Relaxed structures: amorphous SiO2/HfO2 with an oxide layer of 75% P and 25% Mg

Each slab has the added oxide between SiO2 below and HfO2 above. Learned potentials melted, quenched and relaxed it. DFT then relaxed only its middle, for up to 12 steps.

A slab (Hf24Mg2O113P6Si24), relaxed in r2SCAN:
169
Lattice="10.5 0 0 0 10.5 0 0 0 30" pbc="T T F"
O 6.755 5.609 5.415
O 3.919 6.022 5.405
O 9.316 6.219 5.422
O 10.026 8.776 5.421
O 8.464 3.611 5.589
O 1.366 6.71 5.588
O 8.96 0.891 5.804
Si 8.218 5.173 5.988
Si 10.4 7.28 5.989
O 2.693 2.35 6.102
Si 5.292 5.45 6.088
O 5.055 3.831 6.156
O 0.951 0.298 6.269
Si 9.948 10.167 6.272
Si 2.692 6.386 6.439
Si 8.991 2.382 6.508
O 4.995 1.237 6.796
Si 4.161 2.634 6.774
O 0.071 2.704 6.781
Si 1.38 1.749 6.867
O 3.12 7.67 7.333
O 5.299 9.043 7.408
O 2.547 5.173 7.532
O 5.401 6.365 7.455
O 8.339 5.241 7.607
O 10.437 7.407 7.62
O 9.418 9.768 7.77
Si 5.199 0.071 7.922
O 8.08 2.36 7.862
Si 4.609 7.704 7.99
O 3.86 3.095 8.296
O 1.715 1.569 8.431
O 6.625 0.3 8.63
Si 9.597 8.398 8.62
O 3.906 0.121 8.901
Si 3.162 4.442 8.86
O 8.208 7.57 8.889
Si 8.342 5.941 9.048
Si 7.659 1.412 9.112
Si 2.649 1.021 9.6
O 4.79 7.883 9.637
O 1.816 4.324 9.704
O 4.231 5.181 9.838
O 9.698 5.52 9.864
O 8.847 0.739 10.004
O 7.2 5.191 9.985
O 10.391 8.537 9.977
O 6.723 2.249 10.15
O 2.376 8.05 10.158
O 1.789 0.003 10.469
O 2.705 2.256 10.745
P 3.691 8.111 10.767
Si 1.974 3.675 11.17
Si 9.99 5.308 11.459
Si 4.24 5.441 11.455
Si 9.003 0.261 11.58
Si 7.111 4.748 11.563
Si 10.366 8.28 11.578
O 4.191 9.355 11.613
Si 6.531 1.836 11.707
O 0.494 4.042 11.762
O 3.876 6.982 11.825
O 9 9.161 11.897
Si 1.337 0.05 12.017
O 5.725 5.396 12.047
O 10.493 6.741 12.006
O 10.427 0.872 12.113
O 5.069 1.259 12.055
O 3.112 4.45 12.072
O 8.547 5.11 12.199
O 7.658 0.832 12.269
O 6.895 3.277 12.352
O 1.026 9.025 12.414
Si 4.135 0.094 12.706
O 2.597 0.556 12.901
O 4.715 10.23 14.187
Mg 7.237 3.04 14.447
O 9.137 2.997 14.55
O 5.548 3.968 14.669
O 0.473 4.762 14.681
O 6.557 1.275 14.927
O 1.796 7.661 14.946
O 4.131 1.907 15.229
P 5.222 0.73 15.325
P 9.838 4.046 15.372
Mg 1.982 5.667 15.425
O 9.763 7.94 15.552
P 4.551 3.451 15.672
O 3.289 4.263 15.744
O 8.726 5.094 15.775
P 0.757 8.056 15.959
O 5.168 0.001 16.643
O 10.37 3.428 16.701
O 0.934 9.405 16.677
Hf 8.871 6.709 16.949
O 5.256 3.156 16.988
O 0.853 6.795 16.968
O 7.101 7.304 17.373
O 1.724 1.469 18.027
O 9.565 5.433 18.462
O 9.687 8.255 18.486
O 9.752 1.308 18.637
Hf 0.452 3.164 18.577
O 7.006 4.822 18.633
O 4.448 5.093 18.57
O 4.739 8.345 18.557
Hf 0.528 10.058 18.625
O 6.765 1.428 18.672
O 1.637 4.816 18.751
Hf 5.845 6.558 18.789
Hf 5.549 10.273 18.768
O 4.129 1.4 18.884
Hf 5.827 3.232 18.949
O 1.746 8.466 19.029
Hf 0.769 6.646 19.102
P 2.665 1.444 19.297
O 7.335 9.854 19.774
O 2.152 0.168 19.972
Hf 8.346 1.274 20.038
O 2.258 2.763 19.974
Hf 3.256 4.821 20.134
Hf 8.446 4.903 20.13
O 7.354 6.773 20.184
Hf 3.435 8.319 20.186
Hf 8.593 8.359 20.206
O 7.469 3.093 20.35
O 9.985 3.397 20.346
O 2.231 6.567 20.489
O 9.893 10.046 20.499
O 4.758 3.442 20.598
O 4.7 6.68 20.588
O 9.923 6.668 20.647
O 4.722 9.937 20.556
O 3.516 1.406 22.243
O 8.766 1.411 22.241
O 3.519 4.907 22.244
O 8.769 4.912 22.242
O 3.521 8.412 22.246
O 8.773 8.405 22.244
O 0.791 1.406 22.437
O 6.04 1.407 22.44
O 0.794 4.907 22.439
O 6.044 4.908 22.438
O 0.799 8.406 22.437
O 6.046 8.405 22.439
Hf 4.926 3.158 22.727
Hf 10.177 3.157 22.724
Hf 4.93 6.656 22.728
Hf 10.179 6.657 22.728
Hf 4.927 10.155 22.728
Hf 10.179 10.155 22.724
Hf 2.262 1.405 23.826
Hf 7.511 1.407 23.825
Hf 2.262 4.904 23.827
Hf 7.514 4.907 23.827
Hf 2.265 8.405 23.829
Hf 7.516 8.406 23.828
O 3.553 3.156 24.196
O 8.804 3.159 24.193
O 3.556 6.654 24.197
O 8.807 6.656 24.199
O 3.556 10.157 24.201
O 8.806 10.159 24.192
O 1.113 3.154 24.253
O 6.363 3.159 24.254
O 1.115 6.657 24.257
O 6.366 6.656 24.256
O 1.114 10.155 24.253
O 6.365 10.155 24.254

A slab (Hf24Mg2O113P6Si24), relaxed in r2SCAN:
169
Lattice="10.5 0 0 0 10.5 0 0 0 30" pbc="T T F"
O 10.116 6.56 5.444
O 10.09 9.16 5.375
O 9.346 1.275 5.459
O 9.196 4.045 5.59
O 2.081 8.043 5.684
Si 0.441 7.893 5.956
O 7.469 5.895 6.125
Si 9.087 5.543 6.236
O 7.614 9.796 6.247
Si 9.2 10.285 6.151
O 4.703 9.292 6.275
O 5.853 1.203 6.441
Si 9.341 2.633 6.38
O 4.55 5.86 6.431
Si 3.198 8.731 6.756
Si 6.062 10.117 6.786
O 5.995 3.833 6.902
Si 6.083 5.442 6.898
O 0.166 2.857 7.282
Si 6.465 2.39 7.384
O 8.076 2.392 7.359
O 2.293 9.936 7.351
Si 3.392 6.002 7.633
O 0.282 7.858 7.598
O 10.027 10.475 7.556
O 1.754 5.787 7.699
O 9.614 5.577 7.812
O 3.493 7.612 7.909
O 6.267 6.156 8.341
Si 1.002 10.329 8.25
Si 0.398 6.431 8.408
O 6.15 9.936 8.403
O 3.85 4.76 8.602
O 1.461 1.271 8.832
Si 0.568 2.601 8.824
O 6.029 2.026 8.902
O 1.487 3.786 9.432
Si 6.397 0.563 9.532
O 0.905 9.502 9.636
O 9.719 2.511 9.694
Si 3.043 3.995 9.805
Si 6.679 6.167 9.905
O 0.171 6.528 10.016
O 8.097 6.944 9.997
O 7.919 0.536 10.056
O 3.625 2.564 10.247
O 6.787 4.651 10.535
O 5.316 0.447 10.701
O 5.554 7.01 10.711
Si 8.976 1.556 10.76
Si 9.403 7.1 10.939
O 3.171 5.063 11.029
Si 0.402 9.735 11.165
Si 4.46 1.676 11.322
O 9.759 8.611 11.339
O 10.145 0.659 11.44
O 8.109 2.572 11.69
Si 6.856 3.591 11.774
O 5.47 2.771 11.964
O 1.679 9.521 12.134
Si 5.257 7.525 12.227
O 4.26 8.79 12.183
O 3.491 0.901 12.345
O 8.983 6.446 12.377
Si 3.387 5.166 12.6
Si 3.15 9.848 12.738
O 6.688 7.751 12.937
O 4.404 6.308 12.958
O 6.905 4.492 13.118
O 2.575 4.228 13.473
Si 8.102 7.202 13.563
O 9.02 8.358 14.178
O 3.184 9.692 14.345
P 7.29 4.62 14.638
O 8.693 3.864 14.656
O 7.667 6.124 14.717
Mg 1.961 3.272 15.013
O 7.737 10.281 15.036
O 2.387 1.378 15.213
O 10.307 10.291 15.182
P 9.024 9.515 15.289
P 3.362 0.247 15.516
O 4.794 0.732 15.474
O 0.115 2.577 15.458
O 6.34 4.088 15.597
P 9.249 3.024 15.903
O 4.62 6.432 15.863
O 10.264 6.111 16.058
O 8.291 1.964 16.288
Mg 0.854 0.926 16.517
Hf 6.553 0.656 16.622
O 2.611 4.013 16.562
O 8.98 8.815 16.655
O 2.819 10.081 16.776
O 9.38 3.984 17.099
O 6.074 9.39 17.059
P 9.837 5.513 17.323
P 4.474 6.522 17.309
O 3.268 7.328 17.928
O 5.488 1.585 18.114
O 8.637 6.061 18.075
O 4.271 5.176 18.215
O 5.673 7.037 18.204
O 0.624 10.419 18.247
O 0.545 5.296 18.343
O 7.838 0.233 18.417
O 1.058 2.361 18.353
Hf 2.232 3.925 18.364
Hf 9.428 9.303 18.568
Hf 2.335 9.137 18.739
O 7.477 3.328 18.824
Hf 5.583 3.559 18.928
O 0.468 7.998 18.884
Hf 6.238 9.071 19
O 4.257 9.64 19.068
O 3.592 2.784 19.362
O 8.076 8.155 19.489
Hf 7.655 6.274 19.947
Hf 4.371 1.024 19.978
Hf 0.505 1.27 19.969
Hf 7.717 1.67 20.009
Hf 4.25 6.656 20.038
Hf 0.84 6.458 20.079
O 2.366 0.181 20.314
O 9.505 2.443 20.347
O 2.436 5.192 20.305
O 2.542 7.801 20.328
O 5.897 5.153 20.351
O 9.577 10.329 20.398
O 9.475 5.627 20.534
O 5.84 7.705 20.526
O 6.165 10.497 20.477
O 5.855 2.453 20.564
O 0.717 1.108 22.115
O 4.229 1.103 22.12
O 7.729 1.107 22.117
O 0.712 6.356 22.112
O 4.228 6.352 22.114
O 7.716 6.358 22.115
O 0.718 3.832 22.306
O 4.221 3.826 22.304
O 7.718 3.831 22.308
O 0.723 9.082 22.302
O 4.226 9.079 22.307
O 7.724 9.081 22.312
Hf 2.469 4.946 22.593
Hf 5.97 4.949 22.598
Hf 9.467 4.95 22.596
Hf 2.474 10.198 22.599
Hf 5.976 10.198 22.601
Hf 9.474 10.202 22.599
Hf 0.718 2.365 23.697
Hf 4.222 2.365 23.699
Hf 7.721 2.365 23.698
Hf 0.72 7.615 23.692
Hf 4.223 7.612 23.696
Hf 7.722 7.612 23.7
O 2.471 1.073 24.066
O 5.977 1.074 24.07
O 9.474 1.074 24.073
O 2.47 3.514 24.124
O 5.967 3.516 24.127
O 9.469 3.516 24.125
O 2.47 6.323 24.058
O 5.971 6.323 24.072
O 9.467 6.324 24.068
O 2.471 8.762 24.124
O 5.971 8.764 24.129
O 9.476 8.765 24.125

A slab (Hf24Mg2O113P6Si24), relaxed in r2SCAN:
169
Lattice="10.5 0 0 0 10.5 0 0 0 30" pbc="T T F"
O 8.869 8.301 5.341
O 10.175 5.834 5.462
O 0.759 0.532 5.598
O 0.396 3.266 5.644
O 6.502 7.397 5.588
O 6.655 10.052 5.591
O 6.299 2.237 5.728
O 8.28 4 5.742
O 0.887 8.255 5.903
Si 10.03 7.358 6.029
Si 7.415 8.677 5.985
Si 9.808 4.388 6.137
O 5.803 4.938 6.14
Si 6.811 3.659 6.334
Si 0.844 1.93 6.449
Si 6.358 0.833 6.572
Si 0.954 9.727 6.584
Si 6.037 6.415 6.783
O 2.39 1.992 7.012
O 4.859 0.7 7.288
O 2.43 9.941 7.252
O 4.779 7.23 7.425
O 7.738 0.859 7.471
O 10.222 1.77 7.649
O 9.678 7.114 7.592
O 7.6 8.695 7.628
O 10.159 9.803 7.606
Si 3.263 0.778 7.723
O 9.866 4.404 7.752
O 6.827 3.411 7.931
O 7.197 6.24 7.942
Si 9.21 0.554 8.118
Si 8.287 7.394 8.36
O 2.878 5.903 8.493
O 4.265 3.652 8.749
Si 3.914 7.117 8.768
O 1.638 3.711 8.98
Si 0.087 4.13 9.147
Si 5.824 3.382 9.176
O 3.071 0.924 9.331
Si 2.993 4.495 9.272
O 3.025 8.333 9.37
O 8.917 0.379 9.682
O 5.836 1.916 9.832
O 8.673 7.359 9.929
O 0.029 5.489 10.003
O 4.87 6.674 10.019
O 9.955 2.968 10.061
O 6.4 4.396 10.31
Si 10.023 6.823 10.705
O 0.758 7.839 10.744
Si 2.294 8.328 10.841
Si 2.758 0.834 10.921
O 3.228 4.816 10.859
Si 8.573 0.226 11.277
Si 5.727 1.528 11.398
O 1.57 1.879 11.379
Si 4.118 6.093 11.361
O 2.271 9.849 11.354
Si 0.029 2.463 11.5
O 6.975 0.533 11.626
O 4.202 1.018 11.684
O 3.144 7.318 11.833
O 8.961 9.304 11.807
Si 6.334 4.356 11.931
O 9.481 1.37 12.02
O 9.532 6.402 12.251
O 5.858 2.864 12.353
O 5.274 5.54 12.375
O 10.366 3.783 12.454
O 7.764 4.628 12.603
Mg 8.196 8.017 12.878
Si 9.327 4.897 12.987
O 6.453 8.693 13.569
O 2.155 4.801 13.867
O 9.37 4.958 14.611
O 8.864 7.729 14.648
O 6.862 0.423 14.786
P 6.27 9.55 14.769
O 4.806 9.673 15.249
P 2.416 4.905 15.296
O 3.929 5.033 15.677
O 7.061 6.24 15.682
O 2.314 8.803 15.688
P 7.976 7.486 15.808
O 9.959 2.512 15.908
O 6.705 3.705 15.898
O 1.694 6.325 15.871
O 6.962 8.714 16.011
O 1.859 0.982 16.082
Mg 6.381 1.781 16.066
Hf 8.752 3.934 16.176
O 1.782 3.897 16.264
P 2.216 7.598 16.543
Hf 3.452 10.486 16.47
Hf 5.635 5.199 16.674
O 4.657 1.564 17.056
Hf 0.939 2.273 17.129
O 3.539 7.234 17.227
O 8.7 7.37 17.151
O 7.894 1.767 17.273
O 1.099 8.021 17.65
O 9.34 4.551 18.009
O 6.012 6.669 18.231
O 8.672 9.965 18.18
O 3.299 9.653 18.3
P 8.612 0.992 18.379
O 5.818 4.047 18.385
O 3.134 4.388 18.391
O 10.035 1.539 18.545
O 6.014 9.214 18.64
Hf 4.224 2.751 18.712
O 2.338 1.73 18.841
Hf 7.772 8.148 18.798
Hf 4.448 7.896 18.952
P 1.003 7.897 19.221
O 7.697 1.226 19.634
O 2.273 7.11 19.579
O 10.237 7.156 19.553
Hf 9.441 5.059 19.927
O 7.857 6.427 19.935
Hf 2.822 0.148 20.009
O 4.582 1.209 20.034
Hf 6.211 5.222 20.05
O 1.118 9.233 19.979
Hf 2.743 5.149 20.13
Hf 6.251 0.002 20.2
O 4.511 6.4 20.291
O 0.855 4.389 20.438
O 4.343 3.845 20.595
O 7.84 3.995 20.57
O 7.664 9.076 20.598
O 4.314 9.215 20.592
O 2.598 5.135 22.224
O 6.103 5.137 22.223
O 9.596 5.14 22.227
O 2.596 10.384 22.215
O 6.1 10.388 22.219
O 9.592 10.389 22.215
O 2.595 2.608 22.413
O 6.101 2.611 22.418
O 9.599 2.612 22.423
O 2.601 7.857 22.409
O 6.104 7.86 22.413
O 9.6 7.859 22.415
Hf 0.849 3.726 22.71
Hf 4.348 3.726 22.704
Hf 7.85 3.729 22.711
Hf 0.85 8.975 22.695
Hf 4.352 8.975 22.698
Hf 7.851 8.979 22.701
Hf 2.596 1.137 23.8
Hf 6.098 1.14 23.805
Hf 9.598 1.137 23.805
Hf 2.602 6.391 23.805
Hf 6.103 6.391 23.805
Hf 9.601 6.393 23.81
O 0.85 2.286 24.238
O 4.345 2.286 24.228
O 7.848 2.288 24.237
O 0.85 5.098 24.181
O 4.353 5.095 24.176
O 7.85 5.099 24.185
O 0.853 7.54 24.228
O 4.352 7.538 24.226
O 7.852 7.542 24.233
O 0.846 10.344 24.166
O 4.348 10.344 24.171
O 7.848 10.346 24.176

A slab (Hf24Mg2O113P6Si24), relaxed in r2SCAN:
169
Lattice="10.5 0 0 0 10.5 0 0 0 30" pbc="T T F"
O 4.819 0.511 5.471
O 2.461 5.691 5.635
O 5.513 8.206 5.623
O 1.726 8.403 5.738
O 7.354 10.024 5.739
O 10.147 10.12 5.711
O 2.208 0.648 5.799
O 3.628 3.132 5.825
O 5.112 5.533 5.812
O 7.657 6.452 5.776
O 10.402 6.494 6.005
Si 3.611 1.467 6.148
Si 5.764 9.775 6.066
Si 3.704 4.766 6.238
Si 6.106 6.777 6.215
Si 1.202 9.896 6.218
Si 1.471 6.856 6.273
Si 8.765 9.824 6.556
Si 8.962 6.721 6.747
O 8.879 8.307 7.152
O 8.666 0.412 7.745
O 3.866 1.414 7.748
O 5.441 9.821 7.673
O 6.324 6.992 7.82
O 1.096 9.805 7.822
O 8.414 3.063 7.893
O 3.632 4.993 7.858
O 1.766 6.825 7.882
O 8.94 5.704 8.027
Si 7.987 1.631 8.542
Si 5.03 0.634 8.565
O 6.371 1.542 8.615
Si 3.048 6.274 8.703
Si 8.961 4.293 8.823
O 4.09 7.516 8.901
O 0.04 3.918 9.184
Si 5.626 7.078 9.277
Si 0.985 10.096 9.366
O 0.998 1.227 9.558
O 8.964 1.828 9.931
O 5.787 5.556 9.918
O 10.11 9.457 9.866
O 4.47 0.462 10.068
Si 0.025 2.398 10.065
O 2.429 5.772 10.072
O 2.199 9.313 10.102
O 8.247 4.52 10.288
O 6.171 8.056 10.453
O 10.188 6.783 10.551
Si 6.822 4.975 11.032
Si 10.009 8.279 10.991
Mg 10.311 5.045 11.168
O 0.537 3.041 11.494
O 8.494 8.522 11.479
Si 3.878 0.865 11.55
O 2.813 2.08 11.579
Si 2.633 5.845 11.669
Si 2.281 8.855 11.681
Si 7.108 7.826 11.791
O 6.313 3.71 11.867
O 3.511 4.497 11.944
O 7.234 6.201 11.995
O 2.986 7.393 12.006
O 0.709 8.693 12.07
Si 2.161 3.462 12.255
O 3.239 10.036 12.266
O 5.158 1.378 12.402
O 1.327 5.127 12.364
Si 5.781 2.71 13.033
O 6.609 8.429 13.211
O 2.29 3.205 13.91
O 9.078 9.114 13.856
O 7.016 2.216 13.951
O 4.773 3.481 14.057
Si 7.545 8.721 14.53
O 1.149 9.585 14.533
P 10.287 9.018 14.822
P 3.454 3.529 14.912
O 3.362 5.109 15.19
O 7.535 4.186 15.333
O 0.01 7.588 15.33
P 7.478 2.69 15.392
O 7.803 7.4 15.442
O 7.059 9.94 15.442
O 8.789 1.934 15.617
O 2.789 7.339 15.96
O 3.482 2.732 16.129
O 9.703 9.666 16.123
Mg 6.846 5.719 16.234
O 1.431 0.649 16.542
O 6.532 2.086 16.474
P 3.495 6.085 16.471
O 4.974 6.398 16.719
Hf 1.921 9.048 16.654
O 10.263 5.58 16.806
Hf 8.121 0.384 16.887
O 0.57 3.119 16.966
Hf 9.253 7.525 17.093
P 0.807 1.607 17.529
P 10.36 4.374 17.701
O 2.846 5.428 17.671
O 6.141 4.447 17.945
O 7.624 6.607 17.87
O 0.576 8.355 17.883
O 9.951 1.114 18.043
O 8.951 3.956 18.134
O 8.272 9.139 18.069
O 3.099 8.852 18.233
O 7.539 1.274 18.616
O 1.771 1.753 18.662
Hf 5.959 2.604 18.686
Hf 5.961 6.143 18.931
O 0.61 4.705 19.009
O 4.785 1.004 19.193
O 5.766 8.274 19.387
O 4.17 3.45 19.508
O 9.559 7.194 19.631
Hf 2.701 4.858 19.767
O 4.187 6.345 19.877
Hf 0.616 8.399 19.896
Hf 7.836 8.429 19.907
Hf 3.851 8.366 19.991
Hf 8.863 1.095 20.129
Hf 3.153 1.56 20.058
Hf 8.847 4.469 20.154
O 7.16 3.28 20.349
O 9.863 9.877 20.277
O 9.757 2.864 20.524
O 7.215 6.378 20.512
O 1.867 6.866 20.478
O 2.282 9.962 20.492
O 7.312 10.205 20.645
O 2.014 3.197 20.671
O 3.228 1.36 22.168
O 8.481 1.36 22.186
O 3.224 4.859 22.168
O 8.476 4.864 22.186
O 3.23 8.373 22.169
O 8.485 8.37 22.187
O 0.699 1.36 22.373
O 5.955 1.363 22.378
O 0.696 4.859 22.369
O 5.951 4.864 22.372
O 0.702 8.362 22.374
O 5.956 8.365 22.378
Hf 1.812 3.11 22.652
Hf 7.066 3.113 22.668
Hf 1.811 6.611 22.651
Hf 7.066 6.613 22.669
Hf 1.816 10.112 22.655
Hf 7.07 10.114 22.672
Hf 4.476 1.362 23.759
Hf 9.733 1.358 23.769
Hf 4.474 4.862 23.757
Hf 9.73 4.858 23.768
Hf 4.478 8.365 23.757
Hf 9.735 8.36 23.769
O 3.181 3.114 24.125
O 8.435 3.111 24.142
O 3.182 6.614 24.12
O 8.436 6.613 24.142
O 3.185 10.117 24.13
O 8.439 10.113 24.148
O 0.378 3.109 24.187
O 5.621 3.115 24.186
O 0.378 6.607 24.184
O 5.621 6.613 24.188
O 0.382 10.109 24.189
O 5.625 10.112 24.191

A slab (Hf24Mg2O113P6Si24), relaxed in r2SCAN:
169
Lattice="10.5 0 0 0 10.5 0 0 0 30" pbc="T T F"
O 3.032 5.545 5.342
O 3.666 2.724 5.418
O 1.016 7.548 5.376
O 8.821 7.913 5.643
O 10.329 9.98 5.567
O 4.324 0.111 5.803
O 6.169 8.656 5.767
O 1.853 0.997 5.95
O 6.963 6.157 6.007
Si 2.386 6.914 6.024
O 3.54 8.05 6.004
Si 10.304 8.427 6.045
O 9.912 2.078 6.063
Si 3.625 4.202 6.108
Si 3.38 1.358 6.27
Si 7.364 7.682 6.31
Si 4.714 9.126 6.348
Si 0.332 0.782 6.385
O 7.902 3.769 6.495
O 5.187 4.408 6.476
O 10.488 4.592 6.787
Si 9.413 3.357 6.931
Si 6.7 4.818 6.853
O 2.556 3.998 7.332
O 1.871 6.428 7.507
Si 1.29 4.928 7.743
O 10.494 8.426 7.675
O 3.558 1.579 7.877
O 7.48 7.823 7.91
O 4.841 9.188 7.949
O 0.295 0.471 7.989
O 9.469 2.91 8.491
O 6.757 5.049 8.464
Si 10.331 9.633 8.764
O 4.723 3.605 9.091
O 8.765 9.645 9.151
Si 4.217 2.023 9.281
O 0.672 5.243 9.272
Si 8.063 8.192 9.376
Si 4.371 9.749 9.354
O 5.131 0.687 9.588
Si 6.199 4.055 9.598
O 9.086 6.939 9.619
O 2.824 10.082 9.643
O 6.93 2.631 9.89
Si 9.854 2.974 10.07
O 0.567 9.207 10.129
Si 9.94 5.756 10.235
O 4.67 8.418 10.206
O 9.14 4.376 10.526
O 3.306 2.116 10.607
O 0.901 3.005 10.579
O 7.227 8.402 10.748
O 9.142 1.788 10.893
O 6.282 4.918 10.95
Si 1.876 9.743 10.94
Si 7.554 1.88 11.208
Si 2.268 2.99 11.45
O 6.99 0.441 11.556
O 3.015 4.468 11.621
Si 4.219 8.199 11.734
O 10.174 6.242 11.828
O 2.645 8.567 11.812
O 1.56 0.407 11.95
Si 6.857 9.391 12.026
O 4.384 6.675 12.182
O 7.26 2.915 12.446
Si 6.717 4.432 12.429
O 5.301 9.14 12.501
Si 3.933 5.26 12.749
O 7.916 5.457 12.916
O 1.995 2.643 13.042
P 9.386 5.946 13.156
O 5.325 4.542 13.252
O 7.749 9.113 13.303
Mg 1.802 0.638 13.818
O 10.162 4.798 13.819
O 2.942 5.388 14.027
O 9.336 7.158 14.011
Hf 1.504 4.136 14.252
O 3.046 10.187 15.05
O 0.416 0.658 15.107
Hf 8.288 8.631 15.155
O 8.609 0.063 15.792
O 1.789 3.252 15.826
O 6.574 8.053 16.136
P 9.934 0.785 16.27
P 2.964 9.672 16.457
O 9.486 7.88 16.574
O 9.831 2.289 16.707
O 4.265 8.75 16.66
O 1.791 8.764 16.782
P 5.73 8.714 17.253
O 3.041 0.266 17.53
O 6.297 10.102 17.548
O 10.381 0.059 17.612
Hf 0.932 3.333 17.605
O 10.286 4.952 17.784
Hf 0.109 8.495 18.034
O 2.48 4.555 18.279
O 5.705 7.958 18.562
O 4.652 3.497 18.937
O 1.348 2.033 19.128
O 1.117 7.209 19.109
O 8.598 3.837 19.202
P 3.662 4.628 19.238
P 9.58 4.991 19.157
O 4.342 5.97 19.328
O 8.253 1.245 19.429
O 8.871 6.302 19.369
O 9.011 9.093 19.445
Hf 6.719 0.025 19.522
Hf 2.937 0.309 19.579
Mg 10.051 0.491 19.612
O 4.904 0.939 19.605
O 1.127 9.819 19.931
O 0.184 4.553 20.214
O 3.545 9.057 20.231
Hf 4.943 7.534 20.594
O 3.153 4.141 20.681
Hf 4.991 2.665 20.811
Hf 8.145 2.713 20.843
Hf 8.33 7.727 20.793
Hf 1.577 7.976 20.815
O 6.611 9.05 20.782
Hf 1.356 3.019 20.941
O 6.536 3.818 20.953
O 6.636 1.351 21.34
O 2.953 1.593 21.253
O 10.169 1.824 21.272
O 6.641 6.644 21.321
O 3.145 6.85 21.404
O 10.192 7.218 21.425
O 1.377 2.756 22.979
O 4.884 2.758 22.974
O 8.387 2.752 22.983
O 1.373 8.004 22.98
O 4.882 8.003 22.976
O 8.379 8.002 22.979
O 1.381 0.231 23.171
O 4.885 0.233 23.159
O 8.387 0.228 23.171
O 1.377 5.479 23.168
O 4.88 5.482 23.169
O 8.378 5.475 23.169
Hf 3.134 1.351 23.457
Hf 6.638 1.351 23.458
Hf 10.134 1.351 23.468
Hf 3.128 6.599 23.461
Hf 6.631 6.6 23.463
Hf 10.126 6.598 23.461
Hf 1.379 4.015 24.56
Hf 4.881 4.016 24.558
Hf 8.38 4.014 24.564
Hf 1.378 9.265 24.56
Hf 4.881 9.268 24.553
Hf 8.38 9.263 24.561
O 3.136 2.727 24.925
O 6.632 2.727 24.927
O 10.134 2.726 24.94
O 3.129 7.979 24.925
O 6.631 7.977 24.931
O 10.128 7.974 24.931
O 3.129 5.168 24.988
O 6.629 5.168 24.992
O 10.128 5.166 24.989
O 3.135 10.418 24.982
O 6.629 10.419 24.983
O 10.131 10.416 24.996
